Relaxed surfaces of BiGaO3 (C2/c)

Miller indices refer to the conventional cell with roughly a = 9.5 Å, b = 5.5 Å, c = 9.6 Å, beta = 108.5°. A slab's termination, or an adsorbate's site, needn't be the most stable one. Unless it was free, the lattice is the bulk crystal's, which may come from another functional.

A (111) slab (12 Bi, 12 Ga and 36 O atoms), relaxed in r2SCAN:
60
Lattice="5.4928 0 0 0.2155 11.0959 0 0 0 26.4555" pbc="T T F"
O 4.315 1.809 7.331
O 1.75 3.778 7.349
Bi 3.886 3.891 7.457
Bi 1.091 1.359 7.573
O 5.649 10.925 8.704
O 2.458 0.251 9.081
O 5.22 5.246 9.147
Ga 4.076 1.218 9.226
Ga 1.447 4.19 9.218
O 0.509 2.461 9.296
O 3.272 3.119 9.377
O 2.626 5.792 9.389
Ga 1.463 9.753 9.413
Ga 4.235 6.987 9.465
O 0.276 8.115 9.46
O 2.897 8.412 9.686
Bi 1.558 7.019 10.897
Bi 4.361 4.329 11.093
O 4.421 1.214 11.162
O 1.122 4.326 11.253
O 4.404 6.595 11.338
O 1.409 10.123 11.26
Bi 1.167 1.265 11.367
Bi 4.13 9.68 11.585
O 2.78 8.303 12.735
O 2.439 2.492 13.127
O 5.402 8.616 13.082
Ga 4.1 1.426 13.228
Ga 1.45 4.222 13.18
Ga 4.208 6.974 13.228
O 3.221 10.905 13.183
O 0.268 0.359 13.328
O 5.194 3.043 13.272
Ga 1.474 9.726 13.275
O 3.014 5.331 13.373
O 0.143 5.645 13.72
Bi 4.286 4.268 14.87
Bi 1.541 1.587 15.088
O 4.012 7.353 15.117
O 1.514 3.824 15.195
O 1.801 9.622 15.202
O 3.78 1.637 15.293
Bi 4.054 9.619 15.363
Bi 1.365 6.929 15.559
O 5.519 5.536 16.77
Ga 1.46 4.194 17.042
O 2.648 5.833 16.996
Ga 4.181 6.96 16.991
O 0.297 8.156 17.066
O 5.144 10.829 17.079
O 2.199 0.391 17.16
Ga 4.124 1.634 17.23
Ga 1.476 9.758 17.238
O 3.196 8.702 17.308
O 0.25 2.6 17.374
O 2.767 3.023 17.752
Bi 1.617 1.493 18.882
Bi 4.53 10.057 18.998
O 3.885 1.043 19.124
O 1.173 10.17 19.107

A (11-1) slab (12 Bi, 12 Ga and 36 O atoms), relaxed in r2SCAN with the first 25 atoms held:
60
Lattice="5.4928 0 0 0.0459 9.6694 0 0 0 27.9537" pbc="T T F"
O 5.438 1.187 11.481
Bi 4.225 8.717 11.535
O 5.173 6.717 11.678
O 4.459 3.952 11.753
Bi 1.191 4.034 11.959
O 2.387 6.209 12.003
O 1.53 8.706 12.123
Ga 1.331 0.811 12.88
Ga 4.1 5.646 12.88
O 1.177 2.585 13.637
O 0.32 5.082 13.757
Bi 1.517 7.257 13.801
O 3.741 7.339 14.007
O 3.027 4.574 14.082
Bi 3.975 2.574 14.225
O 0.077 0.041 14.33
O 2.717 0.435 14.28
Ga 1.305 4.036 15.134
Ga 4.065 8.876 15.149
O 2.606 2.809 16.003
O 5.247 3.202 15.953
Bi 1.348 0.669 16.058
O 2.342 8.339 16.201
O 1.628 5.574 16.276
Bi 3.852 5.656 16.482
O 1.976 3.364 6.845
Bi 3.881 2.656 7.179
O 5.061 4.475 7.481
O 4.303 7.293 7.454
Ga 1.262 4.038 8.377
Ga 4.137 8.723 8.48
O 3.898 0.826 8.613
Bi 4.337 5.794 8.928
O 3.102 3.305 9.171
O 1.06 5.701 9.371
O 0.351 2.859 9.566
Bi 1.36 0.923 9.712
O 0.084 8.494 9.783
O 2.879 8.16 9.858
Ga 4.156 2.515 10.565
Ga 1.371 7.2 10.601
O 2.652 1.523 11.358
O 5.089 7.862 16.576
O 4.079 0.628 16.69
Ga 3.984 2.439 17.44
Ga 1.31 7.261 17.468
O 3.821 4.222 18.094
O 3.045 6.762 18.263
Bi 4.229 8.846 18.307
O 0.979 8.999 18.534
O 5.308 2.019 18.789
O 0.185 6.252 18.756
O 2.785 1.737 18.976
Bi 1.36 4.354 19.039
Ga 1.226 0.923 19.452
Ga 4.117 5.457 19.57
O 2.631 5.055 20.521
O 5.293 4.26 20.55
Bi 4.382 2.338 20.795
O 0.588 1.143 21.133

A (31-1) slab (16 Bi, 16 Ga and 48 O atoms), relaxed in r2SCAN with the first 32 atoms held:
80
Lattice="9.6113 0 0 3.2623 9.1026 0 0 0 25.5297" pbc="T T F"
O 11.283 7.861 11.048
Bi 6.262 1.177 11.218
O 5.171 3.107 11.245
Bi 9.428 3.315 11.309
Ga 3.275 2.244 11.396
Ga 6.485 4.52 11.392
Ga 9.696 6.796 11.387
Ga 3.311 9.071 11.392
Bi 3.542 5.725 11.475
O 7.8 5.933 11.538
Bi 6.708 7.863 11.566
O 1.687 1.179 11.736
O 4.1 7.645 12.435
O 8.77 8.233 12.404
O 7.613 3.292 12.613
O 2.894 3.679 12.722
O 5.319 5.33 12.808
O 10.212 5.717 12.917
O 9.054 0.775 13.125
O 4.114 1.364 13.095
O 6.526 7.83 13.794
Bi 1.505 1.146 13.963
O 10.025 3.076 13.991
Ga 8.129 2.213 14.142
Bi 4.671 3.284 14.055
Ga 1.728 4.489 14.138
Ga 4.938 6.765 14.133
Ga 8.165 9.04 14.138
Bi 8.397 5.694 14.221
O 3.042 5.902 14.284
Bi 11.562 7.832 14.312
O 6.541 1.148 14.482
O 2.725 3.499 6.984
O 10.399 6.097 7.172
Ga 2.282 5.183 7.28
O 4.03 1.228 7.648
O 8.784 0.792 7.708
O 3.568 6.341 7.796
Bi 1.593 1.926 7.987
O 6.507 7.595 8.223
O 9.61 3.311 8.298
Bi 4.711 3.016 8.474
Bi 8.773 5.601 8.535
Bi 11.54 8.051 8.671
Ga 7.697 8.904 8.713
Ga 8.155 2.165 8.793
Ga 4.972 6.962 8.838
O 6.363 1.581 9.009
O 9.015 7.766 9.325
O 2.834 2.942 9.665
O 3.953 8.259 9.71
O 7.679 3.774 9.975
O 10.14 5.455 10.113
O 5.274 5.634 10.138
O 4.217 0.699 10.438
O 8.806 1.402 10.449
O 9.019 7.607 15.08
O 3.996 8.309 15.092
O 2.939 3.375 15.391
O 7.684 3.554 15.417
O 10.146 5.234 15.555
O 4.26 0.75 15.82
O 5.379 6.067 15.865
O 8.809 1.242 16.205
O 11.462 7.428 16.521
Ga 3.242 2.047 16.692
Ga 9.67 6.844 16.737
Ga 0.516 0.105 16.817
Bi 6.285 0.958 16.858
Bi 9.052 3.408 16.995
Bi 3.502 5.993 17.056
O 8.214 5.698 17.232
O 1.706 1.414 17.306
Bi 6.62 7.083 17.542
O 4.645 2.668 17.734
O 9.041 8.217 17.822
O 4.184 7.781 17.882
Ga 5.932 3.826 18.249
O 7.425 2.911 18.357
O 5.488 5.509 18.546
